Relaxed crystal structures

YFeO3 (R3c), relaxed in r2SCAN+U:
{"group": "R3c", "cell": {"a": 5.442, "c": 13.672}, "sites": [["Fe", "6a", 0, 0, 0], ["Y", "6a", 0, 0, 0.2259], ["O", "18b", 0.0587, 0.3186, 0.0975]]}

SmFeO3 (R3c), relaxed in r2SCAN+U:
{"group": "R3c", "cell": {"a": 5.527, "c": 13.284}, "sites": [["Fe", "6a", 0, 0, 0], ["Sm", "6a", 0, 0, 0.2395], ["O", "18b", 0.0766, 0.325, 0.0908]]}

GdFeO3 (R3c), relaxed in r2SCAN+U:
{"group": "R3c", "cell": {"a": 5.496, "c": 13.439}, "sites": [["Fe", "6a", 0, 0, 0], ["Gd", "6a", 0, 0, 0.2335], ["O", "18b", 0.0691, 0.3216, 0.0941]]}

GdFeO3 (P63cm), relaxed in r2SCAN+U:
{"group": "P6_3cm", "cell": {"a": 6.156, "c": 11.813}, "sites": [["Gd", "2a", 0, 0, 0.274], ["Gd", "4b", "1/3", "2/3", 0.2305], ["Fe", "6c", 0.3342, 0, -0.0019], ["O", "6c", 0.3064, 0, 0.1606], ["O", "6c", 0.6405, 0, 0.3366], ["O", "2a", 0, 0, 0.4775], ["O", "4b", "1/3", "2/3", 0.0153]]}

TbFeO3 (R3c), relaxed in r2SCAN+U:
{"group": "R3c", "cell": {"a": 5.459, "c": 13.549}, "sites": [["Fe", "6a", 0, 0, 0], ["Tb", "6a", 0, 0, 0.2289], ["O", "18b", 0.0631, 0.3192, 0.0963]]}

YFeO3 (R3c), relaxed in r2SCANh:
{"group": "R3c", "cell": {"a": 5.421, "c": 13.623}, "sites": [["Fe", "6a", 0, 0, 0], ["Y", "6a", 0, 0, 0.2264], ["O", "18b", 0.0603, 0.3193, 0.0982]]}
